Relaxed point defects in Cd2OTe (I-42d)

Each is one defect in a periodic cell, named by the atoms that it adds and removes. Nearby atoms may have rearranged, and its site needn't be the most stable one. Unless it was free, the lattice is the bulk crystal's, which may come from another functional.

Na in place of one Cd atom (Cd23NaO12Te12, charge +1), loosely relaxed in r2SCAN:
48
Lattice="2.8981 -8.6944 -5.6637 2.8981 8.6944 -5.6637 8.6944 -2.8981 5.6637" pbc="T T T"
O 5.788 -2.97 -8.455
Cd 4.161 -3.722 -7.201
Cd 4.313 2.085 -7.125
Cd 7.121 -2.078 -6.986
Te 5.937 0.106 -5.784
O 2.937 -2.851 -5.652
O 8.688 -2.916 -5.736
O 2.898 2.878 -5.64
Te 5.785 5.875 -5.561
Te 5.822 -6.346 -5.322
Cd 13.603 -4.488 -4.362
Cd 7.868 -4.466 -4.332
Cd 4.012 -1.455 -4.297
Cd 9.62 -1.479 -4.269
Cd 3.843 4.316 -4.257
Na 3.01 -7.224 -4.244
Cd 7.87 1.484 -4.204
Te 5.797 -8.075 -3.138
Te 5.917 -2.991 -2.889
Te 11.689 -2.892 -2.907
O 8.827 -5.769 -2.812
O 2.804 -5.579 -2.76
O 3.014 -0.102 -2.85
O 8.709 -0.039 -2.844
Te 5.704 2.789 -2.804
Te 11.508 2.894 -2.783
O 8.608 5.822 -2.79
Cd 4.309 -4.826 -1.39
Cd 10.187 -4.746 -1.396
Cd 7.316 -0.993 -1.402
Cd 1.462 -0.898 -1.449
Cd 4.477 0.676 -1.381
Cd 10.125 0.86 -1.39
Cd 7.224 4.764 -1.44
Cd 7.337 -6.475 -1.322
Te 8.629 -8.657 -0.065
O 11.526 5.647 -0.09
O 5.775 -5.713 0.044
Te 8.613 2.798 0.05
Te 8.738 -2.891 0.092
O 5.923 -0.111 0.095
Cd 10.611 -7.111 1.449
Cd 10.826 -1.522 1.438
Cd 6.682 -4.284 1.467
Cd 4.81 -1.374 1.54
Cd 6.792 1.316 1.576
Te 8.863 -0.144 2.957
Cd 7.175 -2.062 4.307

Na in place of one Cd atom (Cd23NaO12Te12, atomic moments summing to 0.6 μB), relaxed in r2SCAN:
48
Lattice="2.8981 -8.6944 -5.6637 2.8981 8.6944 -5.6637 8.6944 -2.8981 5.6637" pbc="T T T"
O 5.813 -2.924 -8.448
O 5.708 3.057 -8.42
Cd 7.29 -1.856 -7.182
Cd 4.318 2.064 -7.08
Cd 4.429 -3.888 -6.993
O 8.689 -2.843 -5.752
O 2.96 -2.892 -5.666
Te 5.839 0.054 -5.707
Te 5.785 5.832 -5.632
Te 5.79 -6.024 -5.466
Cd 13.571 -4.464 -4.314
Cd 7.82 -4.347 -4.335
Cd 9.627 -1.462 -4.263
Cd 3.901 -1.449 -4.257
Na 3.194 -7.25 -4.244
Cd 7.828 1.463 -4.242
Cd 3.822 4.35 -4.244
Te 5.778 -8.394 -3.005
Te 11.655 -2.89 -2.87
O 8.748 -5.739 -2.837
Te 5.856 -2.929 -2.849
O 2.933 -0.038 -2.844
O 8.701 -0.016 -2.846
Te 5.75 2.844 -2.824
Te 11.535 2.89 -2.84
O 8.65 5.809 -2.84
Cd 7.298 -6.606 -1.393
Cd 4.333 -4.879 -1.418
Cd 10.218 -4.854 -1.426
Cd 1.439 -0.913 -1.435
Cd 7.27 -0.92 -1.408
Cd 4.362 0.831 -1.383
Cd 10.128 0.897 -1.406
Cd 7.225 4.847 -1.449
O 11.508 5.645 -0.088
Te 8.677 -8.676 -0.035
O 5.794 -5.761 0.008
Te 8.72 -2.897 0.013
O 5.838 -0.034 0.034
O 11.568 0.009 0.028
Te 8.611 2.858 -0.005
Cd 10.662 -7.158 1.442
Cd 6.703 -4.303 1.408
Cd 10.704 -1.468 1.438
Cd 4.828 -1.403 1.471
Cd 6.709 1.41 1.488
Te 8.755 -0.03 2.902
Cd 7.218 -2.039 4.253

Na in place of one Cd atom (Cd63NaO32Te32, charge -1), relaxed in r2SCAN:
128
Lattice="0 -11.5925 -11.3274 -11.5925 0 -11.3274 11.5925 0 -11.3274" pbc="T T T"
Cd -1.474 -9.573 -29.711
Cd 1.978 -10.154 -26.927
Cd -3.833 -10.144 -26.882
Cd -1.976 -7.235 -26.908
O -8.687 -11.585 -25.462
O 2.898 -11.589 -25.492
Te -5.806 -8.698 -25.471
Te -0.001 -8.703 -25.495
Te 0.006 -2.915 -25.487
Cd -1.45 -10.678 -24.068
Cd 4.351 -10.682 -24.073
Cd -4.351 -6.708 -24.069
Cd 1.448 -6.716 -24.082
Cd -1.443 -4.888 -24.076
Cd -7.302 -10.614 -23.99
O -5.801 -11.59 -22.651
O 5.801 -11.588 -22.652
Te -2.897 -8.697 -22.652
Te 2.9 -8.7 -22.659
O -5.794 -5.797 -22.651
O 0.003 -5.809 -22.657
Te -8.746 -8.72 -22.518
Cd -6.729 -7.266 -21.263
Cd 0.942 -4.358 -21.251
Cd -0.906 -1.518 -21.3
Na -11.121 -10.157 -21.233
Cd -4.895 -10.142 -21.235
Cd 0.916 -10.144 -21.237
Cd 6.747 -10.144 -21.238
Cd 4.893 -7.258 -21.241
Cd -0.917 -7.246 -21.233
Cd -4.898 -4.366 -21.212
Te -8.738 -11.569 -19.949
O -5.799 -8.697 -19.818
O 0.001 -8.699 -19.818
O 5.802 -8.706 -19.82
Te -8.667 -5.767 -19.796
Te -2.895 -5.8 -19.803
Te 2.906 -5.815 -19.819
Te 8.652 -5.767 -19.816
O -5.787 -2.889 -19.809
O 0.015 -2.917 -19.836
O 5.802 -2.904 -19.819
Te -2.867 -0.014 -19.835
O 11.512 -8.588 -19.721
Cd -7.299 -9.672 -18.476
Cd 1.504 -1.939 -18.472
Cd -1.454 -9.613 -18.404
Cd 4.347 -9.61 -18.4
Cd -10.131 -7.794 -18.428
Cd -4.361 -7.792 -18.402
Cd 1.451 -7.788 -18.396
Cd 7.234 -7.767 -18.396
Cd -7.234 -3.788 -18.38
Cd -1.426 -3.802 -18.408
Cd 4.336 -3.8 -18.415
Cd -4.319 -1.975 -18.408
Te -5.8 -11.589 -17.008
Te 0.003 -11.589 -16.982
O -8.684 -8.708 -17.006
O -2.899 -8.696 -16.988
O 2.898 -8.704 -16.979
O 8.661 -8.687 -16.964
Te -5.774 -5.789 -16.98
Te 0.004 -5.802 -16.989
Te 5.777 -5.793 -16.983
O -8.689 -2.882 -16.967
O -2.879 -2.898 -16.987
O 2.888 -2.899 -16.996
O 8.69 -2.901 -16.984
Te -5.791 -0.007 -16.993
Te -0.004 -0.007 -17.013
Cd -3.827 -10.152 -15.589
Cd -7.769 -7.261 -15.6
Cd -1.967 -7.259 -15.565
Cd 3.806 -7.25 -15.556
Cd -9.61 -4.356 -15.575
Cd -3.783 -4.351 -15.568
Cd 1.992 -4.35 -15.573
Cd 7.773 -4.353 -15.573
Cd -1.969 -1.436 -15.576
Cd 3.806 -1.442 -15.594
Cd 1.978 -10.141 -15.545
Cd -7.774 -1.436 -15.543
Te -5.791 -8.693 -14.154
O -8.687 -5.82 -14.175
O -2.879 -5.802 -14.151
O 8.69 -5.801 -14.16
Te -5.78 -2.909 -14.163
Te 0.001 -2.898 -14.158
Te 5.771 -2.905 -14.172
O -2.901 -0.002 -14.154
O 8.664 -0.016 -14.18
Te -0.002 -8.692 -14.133
O 2.889 -5.799 -14.149
Cd -1.47 -10.72 -12.76
Cd -7.232 -4.909 -12.762
Cd 7.228 -0.931 -12.752
Cd 1.504 -6.758 -12.674
Cd -4.323 -6.724 -12.733
Cd -1.422 -4.897 -12.733
Cd 4.34 -4.895 -12.732
Cd -10.137 -0.914 -12.72
Cd -4.369 -0.901 -12.742
Cd 1.447 -0.91 -12.749
O 11.507 -0.124 -11.423
Te -2.864 -8.686 -11.313
O -5.789 -5.811 -11.333
O 0.018 -5.786 -11.307
Te -8.664 -2.933 -11.349
Te -2.894 -2.895 -11.348
Te 2.909 -2.882 -11.328
Te 8.652 -2.938 -11.34
O 0 -0.002 -11.324
Cd -4.896 -4.33 -9.934
Cd 0.944 -4.341 -9.893
Cd -0.915 -1.459 -9.912
Cd -6.726 -1.436 -9.88
Cd 4.896 -1.445 -9.903
Cd -0.895 -7.195 -9.847
O 0.003 -2.894 -8.487
Te -2.898 -0.002 -8.498
Te 2.897 0 -8.491
Cd -1.45 -3.816 -7.072
Cd -4.345 -1.989 -7.076
Cd 1.452 -1.985 -7.064
Te 0.006 -5.79 -5.668
Cd -1.975 -1.463 -4.239

One interstitial H atom (Cd24HO12Te12, charge +1), loosely relaxed in r2SCAN:
49
Lattice="2.8981 -8.6944 -5.6637 2.8981 8.6944 -5.6637 8.6944 -2.8981 5.6637" pbc="T T T"
O 5.748 -2.928 -8.422
Cd 4.32 -3.946 -7.051
Cd 7.257 -2.027 -7.087
Cd 4.319 2.116 -7.084
Te 5.899 0.129 -5.817
Te 5.796 -5.873 -5.651
O 8.67 -2.905 -5.636
Te 11.583 -0.015 -5.635
Te 5.744 5.83 -5.548
O 14.303 -2.85 -5.377
Cd 4.059 -1.429 -4.538
Cd 7.773 -4.377 -4.241
Cd 9.563 -1.435 -4.247
Cd 7.793 1.481 -4.248
Cd 3.708 4.339 -4.197
Cd 3.9 -7.19 -4.037
Cd 13.319 -4.388 -3.972
O 3.128 0.025 -3.071
Te 5.782 -2.89 -2.868
Te 5.806 2.949 -2.868
Te 11.503 2.866 -2.863
Te 5.881 -8.758 -2.821
O 8.68 -5.817 -2.822
O 2.893 -5.691 -2.794
O 8.679 0.039 -2.835
O 8.667 5.829 -2.819
Te 11.483 -2.803 -2.694
Cd 1.978 -1.404 -2.019
Cd 7.241 -0.911 -1.455
Cd 4.396 0.948 -1.48
Cd 7.236 -6.713 -1.396
Cd 10.083 -4.911 -1.378
Cd 10.065 0.92 -1.36
Cd 7.217 4.931 -1.411
Cd 4.332 -4.806 -1.348
H 0.532 -0.473 -0.107
O 5.798 -5.767 -0.007
O 11.596 -5.808 -0.037
Te 8.619 -2.908 0.009
O 5.818 0.028 -0.049
O 11.553 0.041 0.004
Te 8.643 2.941 0.021
Cd 10.663 -1.495 1.324
Cd 10.675 -7.232 1.381
Cd 6.638 -4.297 1.414
Cd 4.957 -1.394 1.387
Cd 6.702 1.442 1.43
Te 8.705 -0.071 2.788
Cd 7.219 -1.96 4.244

One interstitial H atom (Cd24HO12Te12, charge -1), loosely relaxed in r2SCAN:
49
Lattice="2.8981 -8.6944 -5.6637 2.8981 8.6944 -5.6637 8.6944 -2.8981 5.6637" pbc="T T T"
O 5.771 -2.872 -8.48
Te 8.705 -0.002 -8.466
Cd 4.363 -3.858 -7.071
Cd 4.321 2.094 -7.074
Cd 7.182 -1.939 -7.049
O 8.643 -2.873 -5.686
Te 5.697 0.028 -5.687
O 2.917 -8.665 -5.643
Te 5.814 -5.79 -5.638
O 2.949 -2.935 -5.633
O 2.937 2.897 -5.58
Te 5.783 5.809 -5.62
Cd 9.62 -1.446 -4.298
Cd 7.751 1.417 -4.332
Cd 3.826 -7.219 -4.226
Cd 7.816 -4.328 -4.228
Cd 13.55 -4.254 -4.17
Cd 3.818 -1.465 -4.207
Cd 3.806 4.344 -4.185
O 8.686 0.005 -3.003
O 8.729 -5.821 -2.871
O 2.919 -5.757 -2.82
Te 5.872 -2.837 -2.779
Te 11.552 -2.837 -2.754
O 2.869 -0.008 -2.819
Te 5.839 2.888 -2.817
Te 11.567 2.76 -2.683
Cd 7.194 4.976 -1.459
Cd 7.279 -6.676 -1.428
Cd 10.197 -4.978 -1.431
Cd 4.365 -4.826 -1.411
Cd 1.431 -0.93 -1.406
Cd 4.347 0.897 -1.432
Cd 7.409 -0.907 -1.319
Cd 9.986 0.865 -1.293
H 8.719 -0.052 -0.296
Te 8.719 -8.674 -0.017
O 5.794 -5.8 -0.029
O 5.769 0.015 0.001
Te 8.663 3.149 0.026
Te 8.693 -3.167 0.077
Cd 10.629 -1.503 1.346
Cd 6.784 1.472 1.322
Cd 10.651 -7.219 1.442
Cd 4.903 -1.426 1.404
Cd 6.691 -4.458 1.515
O 5.806 -2.88 2.812
Te 8.714 -0.018 2.837
Cd 7.252 -1.994 4.253

One interstitial B atom (BCd24O12Te12, charge +3), loosely relaxed in r2SCAN:
49
Lattice="2.8981 -8.6944 -5.6637 2.8981 8.6944 -5.6637 8.6944 -2.8981 5.6637" pbc="T T T"
Cd 5.147 -1.475 -9.893
O 5.905 -2.794 -8.339
Cd 4.532 1.627 -7.739
Cd 4.353 -3.608 -7.042
Cd 7.092 -1.64 -6.848
Te 5.889 -5.645 -5.837
O 8.63 -2.771 -5.72
Te 5.438 0.24 -5.559
Te 5.845 5.508 -5.496
Cd 7.665 1.553 -4.551
Cd 4.071 -7.221 -4.482
O 2.461 3.164 -4.498
Cd 9.649 -1.357 -4.37
Cd 9.412 -7.164 -4.274
Cd 7.769 -4.221 -4.286
Cd 3.761 -1.59 -4.123
Cd 4.22 4.279 -3.573
Te 11.513 -3.108 -3.165
O 3.033 -5.813 -3.084
O 8.584 0.062 -3.118
Te 5.815 -8.725 -2.868
O 8.69 -5.667 -2.885
Te 5.86 -2.818 -2.799
O 2.925 -0.19 -2.606
Te 6.253 2.753 -2.432
Cd 10.021 1.288 -2.136
Cd 4.355 -4.88 -1.586
Cd 7.254 -6.675 -1.548
Cd 7.225 -0.661 -1.539
Cd 7.117 5.258 -1.549
Cd 10.083 -4.788 -1.389
Cd 4.324 0.901 -1.364
Cd 1.563 -1.234 -1.189
Te 8.716 -8.723 -0.198
O 5.841 -5.741 -0.153
Te 8.644 -2.69 -0.147
O 11.545 -5.717 -0.034
O 0.108 -0.047 -0.036
O 5.799 0.008 0.019
Te 9.035 2.478 0.185
Cd 10.72 -7.358 1.187
Cd 6.709 -4.266 1.232
B 9.983 0.802 1.336
Cd 4.913 -1.484 1.358
Cd 10.449 -1.91 1.742
Te 8.891 -5.644 2.532
O 5.864 -2.927 2.806
Te 8.53 0.148 2.94
Cd 7.277 -2.203 4.297

One interstitial B atom (BCd24O12Te12, charge +1), loosely relaxed in r2SCAN:
49
Lattice="2.8981 -8.6944 -5.6637 2.8981 8.6944 -5.6637 8.6944 -2.8981 5.6637" pbc="T T T"
Cd 5.088 -1.259 -9.765
O 5.851 -2.883 -8.503
Cd 4.341 -3.73 -7.128
Cd 7.286 -1.962 -7.067
Cd 4.445 2.026 -7.067
Te 5.785 -5.728 -5.745
O 2.903 -2.917 -5.673
O 8.746 -2.932 -5.72
Te 5.75 -0.055 -5.663
O 8.656 2.864 -5.673
O 2.957 2.796 -5.59
Te 5.71 5.709 -5.613
Cd 9.742 -1.449 -4.409
Cd 9.093 -7.157 -4.298
Cd 3.83 -7.143 -4.31
Cd 7.809 1.324 -4.321
Cd 7.656 -4.156 -4.216
Cd 3.895 -1.583 -4.194
Cd 3.813 4.243 -4.149
O 8.783 -0.096 -2.992
Te 5.781 -8.648 -2.859
O 2.929 -5.737 -2.852
O 8.621 -5.683 -2.85
Te 11.619 -2.816 -2.818
O 2.871 -0.125 -2.822
Te 5.861 2.728 -2.828
O 8.673 5.716 -2.824
Te 11.482 2.76 -2.712
Te 5.887 -2.741 -2.614
Cd 10.184 -4.893 -1.459
Cd 10.199 0.624 -1.451
Cd 7.177 4.758 -1.498
Cd 7.219 -6.65 -1.416
Cd 4.376 -4.837 -1.433
Cd 1.427 -1.018 -1.413
Cd 4.279 0.819 -1.435
Cd 7.495 -0.705 -1.148
Te 8.834 -8.637 -0.161
Te 8.686 -3.077 0.04
O 5.619 -0.057 0.076
Te 8.705 3.025 0.306
B 8.545 0.831 0.403
Cd 10.777 -1.711 1.283
Cd 10.641 -7.188 1.449
Cd 6.688 -4.46 1.448
Cd 4.773 -1.567 1.441
Te 8.765 0.138 2.525
Cd 7.233 -2.04 4.169
O 8.712 -2.831 5.587

One interstitial B atom (BCd24O12Te12, charge -1), loosely relaxed in r2SCAN:
49
Lattice="2.8981 -8.6944 -5.6637 2.8981 8.6944 -5.6637 8.6944 -2.8981 5.6637" pbc="T T T"
O 5.703 -2.883 -8.41
Te 8.706 0.013 -8.356
O 5.748 2.879 -8.339
Cd 7.16 -2.063 -7.071
Cd 4.506 1.468 -7.13
Cd 4.344 -3.777 -6.967
O 8.659 -2.93 -5.652
O 3.114 2.351 -5.737
O 2.914 -8.476 -5.63
Te 5.79 -5.843 -5.643
O 2.865 -2.953 -5.467
Te 11.6 0.148 -5.487
O 8.674 2.901 -5.484
Te 5.978 -0.123 -5.407
Cd 13.662 -4.536 -4.578
Cd 3.347 4.418 -4.624
Cd 7.828 -4.429 -4.255
Cd 9.644 -1.535 -4.285
Cd 3.831 -7.179 -4.118
Cd 3.928 -1.558 -4.1
Cd 7.789 1.579 -3.872
Te 11.653 -3.24 -3.068
Te 5.474 3.17 -3.123
O 8.744 -5.873 -2.821
O 8.722 -0.196 -2.817
O 3.073 -0.016 -2.759
Te 5.846 -3.137 -2.713
Te 11.507 3.252 -2.511
Cd 7.074 5.094 -1.626
Cd 4.545 1.103 -1.509
Cd 10.148 -10.489 -1.386
Cd 10.203 -5.003 -1.366
Cd 7.229 -1.043 -1.405
Cd 7.216 -6.628 -1.333
Cd 10.265 0.334 -1.348
Cd 4.229 -4.935 -1.169
Cd 1.614 -0.613 -1.238
Te 8.297 2.701 -0.814
B 10.552 2.502 -0.544
O 5.863 0.055 -0.062
Te 8.754 -2.997 0.02
Te 2.904 -2.763 0.042
Cd 6.847 1.513 1.338
Cd 4.858 -1.275 1.376
Cd 6.641 -4.232 1.489
Cd 10.77 -1.607 1.477
Cd 10.559 -7.135 1.764
Te 8.795 0.066 2.747
O 5.794 -2.68 2.835

One interstitial B atom (BCd24O12Te12, atomic moments summing to 0.6 μB), loosely relaxed in r2SCAN:
49
Lattice="2.8981 -8.6944 -5.6637 2.8981 8.6944 -5.6637 8.6944 -2.8981 5.6637" pbc="T T T"
O 5.718 -2.879 -8.386
Te 8.727 -0.004 -8.368
O 5.781 2.844 -8.349
Cd 4.458 1.543 -7.122
Cd 4.339 -3.789 -6.964
Cd 7.159 -2.032 -7.032
O 3.033 2.513 -5.771
O 8.685 -2.95 -5.669
O 2.926 -8.533 -5.647
Te 5.789 -5.852 -5.639
O 2.856 -2.961 -5.475
Te 11.6 0.142 -5.507
O 8.695 2.906 -5.505
Te 5.9 -0.098 -5.423
Cd 3.412 4.496 -4.586
Cd 13.682 -4.458 -4.438
Cd 7.83 -4.431 -4.265
Cd 9.635 -1.527 -4.304
Cd 3.862 -7.222 -4.133
Cd 3.889 -1.559 -4.099
Cd 7.773 1.556 -3.973
Te 5.51 3.114 -3.096
Te 11.614 -3.204 -3.015
O 8.74 -5.864 -2.823
O 8.681 -0.163 -2.843
O 3.038 -0.006 -2.773
Te 5.842 -3.121 -2.742
Te 11.506 3.105 -2.523
Cd 7.039 5.104 -1.695
Cd 4.513 1.073 -1.489
Cd 10.155 -10.503 -1.373
Cd 7.22 -6.629 -1.353
Cd 10.179 -5.01 -1.35
Cd 7.202 -1.065 -1.413
Cd 10.177 0.339 -1.384
Cd 1.615 -0.687 -1.257
Cd 4.255 -4.936 -1.197
Te 8.35 2.727 -0.719
B 10.576 2.61 -0.494
O 5.875 0.061 -0.06
Te 8.754 -2.985 0.049
Te 2.94 -2.777 0.047
Cd 4.9 -1.28 1.387
Cd 6.838 1.494 1.372
Cd 6.668 -4.258 1.496
Cd 10.778 -1.556 1.469
Cd 10.637 -7.227 1.695
O 5.814 -2.718 2.845
Te 8.799 0.057 2.756

One interstitial B atom (BCd24O12Te12, charge +2, atomic moments summing to 0.6 μB), loosely relaxed in r2SCAN:
49
Lattice="2.8981 -8.6944 -5.6637 2.8981 8.6944 -5.6637 8.6944 -2.8981 5.6637" pbc="T T T"
Cd 5.2 -1.299 -9.82
O 5.872 -2.904 -8.514
Cd 4.363 -3.677 -7.103
Cd 7.277 -1.95 -7.059
Cd 4.418 1.957 -7.126
Te 5.802 -5.721 -5.768
O 8.733 -2.896 -5.681
Te 5.749 -0.046 -5.665
O 8.645 2.864 -5.678
Te 5.698 5.731 -5.657
O 2.967 2.799 -5.641
Cd 3.841 -7.129 -4.335
Cd 9.728 -1.443 -4.327
Cd 7.825 1.329 -4.309
Cd 9.049 -7.186 -4.236
Cd 7.651 -4.162 -4.208
Cd 3.908 -1.602 -4.182
Cd 3.849 4.23 -4.174
Te 5.769 -8.669 -2.882
O 2.903 -5.763 -2.87
Te 11.656 -2.96 -2.895
O 8.771 -0.063 -2.898
O 8.618 -5.684 -2.83
O 2.902 -0.116 -2.829
Te 5.873 2.724 -2.816
Te 11.485 2.816 -2.774
O 8.649 5.723 -2.825
Te 5.884 -2.784 -2.605
Cd 1.429 -0.995 -1.455
Cd 7.099 4.844 -1.521
Cd 7.194 -6.671 -1.416
Cd 4.344 -4.869 -1.443
Cd 10.147 -4.883 -1.41
Cd 10.215 0.713 -1.425
Cd 4.299 0.822 -1.433
Cd 7.462 -0.741 -1.167
Te 8.79 -8.65 -0.149
O 11.586 -5.813 0.001
Te 8.686 -3.003 0.087
O 5.684 -0.052 0.064
Te 8.748 2.984 0.187
B 8.556 0.87 0.555
Cd 10.847 -1.688 1.288
Cd 10.631 -7.203 1.442
Cd 6.642 -4.438 1.427
Cd 4.768 -1.57 1.413
Te 8.778 0.108 2.59
Cd 7.181 -2.064 4.21
O 8.722 -2.823 5.563

One interstitial Al atom (AlCd24O12Te12, charge +3), relaxed in r2SCAN:
49
Lattice="2.8981 -8.6944 -5.6637 2.8981 8.6944 -5.6637 8.6944 -2.8981 5.6637" pbc="T T T"
O 5.357 -3.215 -8.955
Cd 4.805 1.68 -7.464
Cd 4.498 -3.544 -6.858
Cd 7.418 -1.576 -6.67
Te 5.946 -5.677 -5.813
Te 11.559 -0.082 -5.71
O 8.782 -2.868 -5.611
Te 5.674 0.096 -5.407
Cd 3.987 -7.17 -4.557
Cd 13.49 -4.161 -4.354
Cd 7.992 1.454 -4.296
Cd 7.837 -4.317 -4.221
Cd 4.264 4.331 -4.215
Cd 3.674 -1.532 -4.092
Cd 9.747 -1.517 -4.125
O 3.1 -5.79 -3.051
Te 5.743 -8.778 -2.997
Te 5.878 -2.825 -2.897
O 8.681 -5.785 -2.816
O 2.854 -0.01 -2.75
O 8.763 -0.016 -2.849
Te 6.008 2.789 -2.787
Te 11.593 -3.007 -2.678
Cd 4.508 -4.896 -1.578
Cd 10.299 0.831 -1.552
Cd 7.071 5.076 -1.598
Cd 7.228 -6.845 -1.533
Cd 7.254 -0.826 -1.461
Cd 4.365 0.89 -1.453
Cd 1.412 -1.04 -1.415
Cd 10 -4.948 -1.274
Te 3.024 -2.943 -0.179
Te 8.597 2.9 -0.163
O 5.862 -5.844 -0.119
O 11.554 -5.763 0.048
Te 8.639 -2.811 0.007
O 5.8 0.023 -0.024
O 11.095 0.388 0.534
Cd 10.647 -7.324 1.328
Cd 6.696 -4.386 1.325
Cd 4.935 -1.494 1.303
Cd 6.595 1.49 1.384
Al 10.102 1.503 1.458
Cd 10.487 -1.541 1.615
Te 8.7 -5.849 2.739
O 5.778 -2.943 2.747
Te 8.539 0.178 3.083
Cd 7.118 -2.127 4.239
O 8.701 -2.863 5.548

One interstitial Al atom (AlCd24O12Te12, charge +1), relaxed in r2SCAN:
49
Lattice="2.8981 -8.6944 -5.6637 2.8981 8.6944 -5.6637 8.6944 -2.8981 5.6637" pbc="T T T"
O 5.472 -2.913 -8.684
Cd 4.321 1.821 -7.541
Cd 7.355 -2.088 -7.366
Cd 4.593 -3.103 -6.567
Te 5.898 -5.549 -5.885
O 8.698 -3 -5.851
Te 5.765 -0.204 -5.874
O 8.626 2.82 -5.785
Te 11.479 -0.033 -5.679
O 2.792 -2.691 -5.452
Te 5.818 5.71 -5.526
Cd 4.485 3.223 -5.21
Cd 3.985 -7.109 -4.58
Cd 13.534 -4.148 -4.463
Cd 7.959 1.216 -4.399
Cd 9.549 -1.596 -4.341
Cd 9.59 -7.146 -4.186
Cd 7.769 -4.269 -4.229
Cd 3.81 -1.296 -4.039
Te 5.778 -8.705 -3.075
O 3.007 -5.839 -3.104
Te 11.438 -3.161 -2.954
O 8.856 -0.107 -2.86
Te 6.02 2.611 -2.932
Te 11.514 2.865 -2.864
O 8.689 5.715 -2.872
O 8.63 -5.713 -2.787
Te 5.844 -2.822 -2.741
O 2.859 0.037 -2.597
Te 11.438 -8.244 -2.292
Cd 7.161 -6.779 -1.535
Cd 4.275 -4.899 -1.537
Cd 10.609 0.467 -1.511
Cd 7.235 4.74 -1.525
Cd 1.457 -1.159 -1.353
Cd 7.338 -0.735 -1.411
Cd 4.399 0.935 -1.315
Cd 9.98 -4.868 -1.233
Te 8.8 2.628 -0.177
Te 8.61 -2.754 0.137
O 5.869 0.06 0.067
O 11.045 0.317 0.965
Cd 6.627 -4.46 1.32
Cd 10.612 -7.238 1.384
Cd 4.993 -1.484 1.361
Al 10.363 1.635 1.825
Cd 10.255 -1.503 1.969
Cd 7.119 -2.021 4.217
O 8.724 -2.809 5.485

One interstitial Al atom (AlCd24O12Te12, charge +2, atomic moments summing to 0.6 μB), relaxed in r2SCAN:
49
Lattice="2.8981 -8.6944 -5.6637 2.8981 8.6944 -5.6637 8.6944 -2.8981 5.6637" pbc="T T T"
O 5.475 -2.948 -8.709
Cd 4.519 1.832 -7.479
Cd 7.279 -2.073 -7.344
Cd 4.512 -3.239 -6.643
Te 5.911 -5.577 -5.885
O 8.672 -2.959 -5.847
Te 5.767 -0.183 -5.791
Te 11.508 -0.03 -5.744
Te 5.825 5.7 -5.513
Cd 4.593 3.231 -5.006
Cd 4.009 -7.117 -4.566
Cd 9.568 -1.558 -4.376
Cd 7.971 1.232 -4.416
Cd 7.786 -4.275 -4.255
Cd 13.499 -4.061 -4.333
Cd 9.571 -7.171 -4.204
Cd 3.757 -1.337 -4.065
Te 5.772 -8.735 -3.061
O 3.052 -5.799 -3.089
O 8.809 -0.123 -2.862
O 8.72 5.703 -2.873
O 8.648 -5.712 -2.814
Te 11.444 -2.979 -2.821
Te 5.829 -2.835 -2.815
Te 6.093 2.546 -2.794
Te 11.55 2.77 -2.845
O 2.812 -0.004 -2.615
Te 11.493 -8.301 -2.401
Cd 7.166 -6.775 -1.567
Cd 7.187 4.846 -1.569
Cd 4.338 -4.86 -1.516
Cd 7.258 -0.793 -1.451
Cd 10.364 0.614 -1.473
Cd 9.956 -4.843 -1.259
Cd 1.421 -1.18 -1.324
Cd 4.333 0.862 -1.297
O 5.769 -5.874 -0.115
Te 8.753 2.793 -0.089
Te 8.581 -2.77 0.131
O 5.848 0.034 0.063
O 11.464 -5.606 0.162
O 11.084 0.339 0.761
Cd 10.627 -7.276 1.332
Cd 6.666 -4.496 1.361
Cd 5.011 -1.499 1.382
Al 10.398 1.63 1.711
Cd 10.299 -1.515 1.888
Cd 7.153 -2.046 4.225
O 8.721 -2.826 5.53

One interstitial Zn atom (Cd24O12Te12Zn, charge +2), loosely relaxed in r2SCAN:
49
Lattice="2.8981 -8.6944 -5.6637 2.8981 8.6944 -5.6637 8.6944 -2.8981 5.6637" pbc="T T T"
O 5.675 -3.125 -8.712
Te 8.648 -0.13 -8.549
O 5.771 2.871 -8.503
Cd 7.085 -1.99 -7.097
Cd 4.306 2.026 -7.077
Cd 4.398 -3.78 -6.882
O 8.625 -2.902 -5.757
Te 5.703 0.015 -5.683
Te 11.572 -0.038 -5.693
Te 5.823 -5.82 -5.647
Cd 7.88 1.354 -4.393
Cd 7.828 -4.352 -4.273
Cd 9.603 -1.522 -4.314
Cd 3.815 -7.252 -4.25
Cd 13.566 -4.247 -4.228
Cd 3.786 -1.484 -4.17
Cd 4.37 4.288 -4.204
Te 5.865 -2.905 -2.887
O 8.72 -0.057 -2.901
O 8.707 -5.791 -2.843
Te 11.574 -2.897 -2.793
O 2.87 -0.031 -2.779
Te 6.006 2.722 -2.73
Cd 10.192 0.859 -1.575
Cd 7.129 5.025 -1.562
Cd 7.245 -6.792 -1.521
Cd 4.426 -4.944 -1.528
Cd 7.239 -0.886 -1.472
Cd 10.086 -4.89 -1.357
Cd 1.399 -0.964 -1.405
Cd 4.305 0.859 -1.374
O 5.838 -5.849 -0.09
Te 3.039 -2.89 -0.13
Te 8.676 2.905 -0.079
O 11.562 -5.777 0.039
Te 8.649 -2.844 0.015
O 5.824 0.003 -0.014
O 11.447 0.212 0.273
Cd 10.673 -7.296 1.388
Cd 6.698 -4.403 1.351
Cd 4.943 -1.461 1.374
Zn 10.282 1.446 1.425
Cd 6.675 1.459 1.399
Cd 10.632 -1.554 1.47
Te 8.699 -5.831 2.777
O 5.808 -2.942 2.783
Te 8.646 0.05 2.948
Cd 7.149 -2.106 4.301
O 8.69 -2.889 5.644
